Relaxed structures: Pa-3 SrN2O6(100) on R-3m NaLuS2(10-14)

1 cell of SrN2O6(100) on 2 of NaLuS2(10-14), with [001] along [1-210]; the film is strained by +3.0% and +0.6% in the plane and +1.2% along its normal. The learned potential PET-MAD placed the film on the substrate, for up to three pairs of terminations. DFT then relaxed up to 6 Å on each side of the interface, with the rest of the substrate held and the rest of the film rigid, and the same atoms of each slab alone.

The interface (14 Lu, 20 N, 14 Na, 60 O, 28 S and 10 Sr atoms), relaxed in r2SCAN+rVV10:
146
Lattice="7.7297 0 0 0 7.9165 0 0 0 51.84" pbc="T T F"
S 1.936 6.633 6.799
S 5.801 6.633 6.799
Na 0.004 4.527 6.916
Na 3.869 4.527 6.916
S 1.935 2.329 7.027
S 5.8 2.329 7.027
Lu 0.002 0.44 7.127
Lu 3.867 0.44 7.127
S 0.001 0.579 9.697
S 3.866 0.579 9.697
Lu 1.933 2.466 9.7
Lu 5.798 2.466 9.7
Na 1.932 6.378 9.681
Na 5.797 6.378 9.681
S 0.001 4.301 9.796
S 3.865 4.301 9.796
S 1.932 2.478 12.395
S 5.797 2.478 12.395
Na 0 0.369 12.483
Na 3.865 0.369 12.483
Lu 0 4.328 12.483
Lu 3.865 4.328 12.483
S 1.932 6.177 12.571
S 5.797 6.177 12.571
Na 1.932 2.256 15.248
Na 5.797 2.256 15.248
S 0 4.365 15.159
S 3.865 4.365 15.159
Lu 1.932 6.214 15.248
Lu 5.797 6.214 15.248
S 0 0.148 15.336
S 3.865 0.148 15.336
S 1.932 6.252 17.924
S 5.797 6.252 17.924
Lu 0 0.185 18.012
Lu 3.865 0.185 18.012
Na 0 4.143 18.012
Na 3.865 4.143 18.012
S 1.932 2.034 18.1
S 5.797 2.034 18.1
S 0.001 0.218 20.687
S 3.865 0.219 20.691
Lu 1.932 2.074 20.773
Lu 5.797 2.071 20.771
Na 1.935 6.037 20.798
S 0.004 3.95 20.9
S 3.865 3.955 20.883
Na 5.801 6.049 20.88
S 1.936 2.069 23.362
S 5.789 2.081 23.382
Lu 3.888 3.924 23.519
Lu 7.713 3.909 23.549
Na 0.041 7.837 23.561
Na 3.822 7.857 23.632
S 5.823 5.729 23.972
S 1.955 5.617 24.163
O 3.813 3.184 25.729
O 7.662 1.005 25.777
O 0.205 3.169 25.761
O 4.065 1.02 25.915
N 0.535 2.01 26.183
N 4.436 2.175 26.197
O 5.407 2.37 26.935
O 1.454 1.925 27.004
Sr 2.087 4.455 27.095
Sr 5.986 7.751 27.248
O 4.328 5.799 27.333
O 0.482 6.414 27.407
N 4.799 5.192 28.332
N 0.97 6.977 28.423
O 4.207 4.211 28.803
O 5.869 5.606 28.846
O 0.384 0.029 28.935
O 2.039 6.54 28.907
O 4.475 0.422 29.353
O 6.073 1.891 29.429
O 0.606 3.872 29.359
O 2.203 2.401 29.47
N 5.031 1.417 29.909
N 1.144 2.868 29.912
O 4.514 1.915 30.932
O 0.595 2.349 30.913
Sr 2.334 0.189 31.036
Sr 6.188 4.142 31.03
O 4.061 5.798 31.146
O 7.672 6.301 31.144
N 3.527 5.409 32.216
N 7.387 6.925 32.202
O 3.88 4.317 32.73
O 0.411 7.787 32.694
O 2.659 6.09 32.788
O 6.296 6.688 32.788
O 6.304 2.725 33.147
O 3.889 0.349 33.219
O 2.651 2.115 33.172
O 0.439 3.799 33.24
N 3.526 1.438 33.74
N 7.392 2.951 33.722
O 4.046 1.82 34.819
O 7.688 2.329 34.77
Sr 6.194 0.175 34.919
Sr 2.337 4.138 34.919
O 0.599 6.457 35.044
O 4.71 5.927 35.053
N 5.019 5.315 36.106
N 1.136 6.842 36.112
O 0.781 0.016 36.639
O 4.246 4.458 36.585
O 6.112 5.552 36.682
O 2.007 6.14 36.669
O 6.109 1.603 37.035
O 4.239 0.498 37.142
O 2.017 2.196 37.065
O 0.774 3.966 37.093
N 5.021 1.356 37.612
N 1.136 2.884 37.625
O 4.724 1.967 38.67
O 0.599 2.506 38.7
Sr 2.334 0.189 38.814
Sr 6.188 4.142 38.808
O 4.061 5.798 38.924
O 7.672 6.301 38.922
N 3.514 5.325 39.936
N 7.261 6.874 39.948
O 2.469 5.846 40.388
O 0.106 7.9 40.372
O 4.006 4.316 40.491
O 6.275 6.404 40.561
O 2.426 1.902 40.946
O 4.027 0.451 40.984
O 6.313 2.426 41.04
O 0.107 3.954 41.045
N 3.429 1.415 41.519
N 7.302 2.96 41.584
Sr 6.178 0.138 42.584
O 3.827 1.886 42.603
Sr 2.261 4.281 42.563
O 0.034 2.495 42.652
O 0.439 6.246 42.77
O 4.142 6.201 42.815
N 4.694 5.645 43.824
N 0.839 6.647 43.917
O 4.303 4.524 44.18
O 5.612 6.245 44.398
O 0.405 7.717 44.353
O 1.632 5.935 44.542

The strained slab of Pa-3 SrN2O6(100) alone (20 N, 60 O and 10 Sr atoms), relaxed in r2SCAN+rVV10:
90
Lattice="7.7297 0 0 0 7.9165 0 0 0 33.6" pbc="T T F"
O 6.748 2.12 7.275
O 2.877 2.352 7.26
O 4.189 0.623 7.467
O 0.316 3.85 7.511
N 3.766 1.723 7.856
N 7.631 2.743 7.881
O 0.402 2.218 8.938
O 4.254 2.228 8.929
Sr 6.196 0.336 9.138
O 4.574 5.906 9.084
O 0.773 6.457 9.123
Sr 2.335 4.114 9.159
N 5.047 5.423 10.138
N 1.196 6.939 10.198
O 0.627 0.013 10.717
O 4.514 4.426 10.673
O 6.059 5.934 10.669
O 2.19 6.43 10.774
O 6.048 1.99 11.2
O 2.163 2.48 11.239
O 4.501 0.47 11.276
O 0.61 3.988 11.314
N 5.025 1.512 11.741
N 1.123 2.936 11.765
O 4.524 2.074 12.739
O 0.6 2.347 12.731
Sr 2.327 0.279 12.875
Sr 6.181 4.232 12.869
O 4.054 5.888 12.985
O 7.665 6.392 12.983
N 7.38 7.016 14.041
N 3.521 5.5 14.055
O 0.404 7.878 14.533
O 3.873 4.407 14.569
O 2.651 6.18 14.627
O 6.289 6.778 14.627
O 2.644 2.205 15.011
O 6.297 2.815 14.986
O 3.882 0.44 15.058
O 0.432 3.889 15.079
N 3.519 1.528 15.579
N 7.385 3.042 15.561
O 7.681 2.419 16.609
O 4.039 1.91 16.657
Sr 6.187 0.266 16.758
Sr 2.33 4.228 16.758
O 4.703 6.017 16.892
O 0.592 6.548 16.883
N 5.011 5.405 17.945
N 1.129 6.932 17.951
O 4.239 4.549 18.424
O 0.774 0.107 18.477
O 6.105 5.643 18.521
O 2 6.23 18.508
O 6.102 1.693 18.874
O 2.01 2.286 18.904
O 0.767 4.056 18.932
O 4.232 0.589 18.981
N 5.015 1.446 19.451
N 1.129 2.974 19.464
O 4.717 2.058 20.509
O 0.592 2.596 20.539
Sr 6.181 4.232 20.647
Sr 2.327 0.279 20.653
O 4.054 5.888 20.763
O 7.665 6.392 20.761
N 3.507 5.415 21.775
N 7.254 6.964 21.787
O 0.099 0.073 22.211
O 2.462 5.936 22.227
O 3.999 4.407 22.33
O 6.268 6.494 22.4
O 4.02 0.542 22.823
O 2.419 1.992 22.785
O 6.306 2.516 22.879
O 0.101 4.045 22.884
N 3.422 1.506 23.358
N 7.295 3.05 23.423
Sr 6.171 0.229 24.422
O 3.82 1.976 24.442
Sr 2.255 4.371 24.402
O 0.027 2.585 24.491
O 0.432 6.336 24.609
O 4.135 6.292 24.654
N 4.686 5.736 25.663
N 0.832 6.737 25.756
O 4.296 4.614 26.019
O 5.605 6.336 26.237
O 0.398 7.808 26.192
O 1.625 6.025 26.381
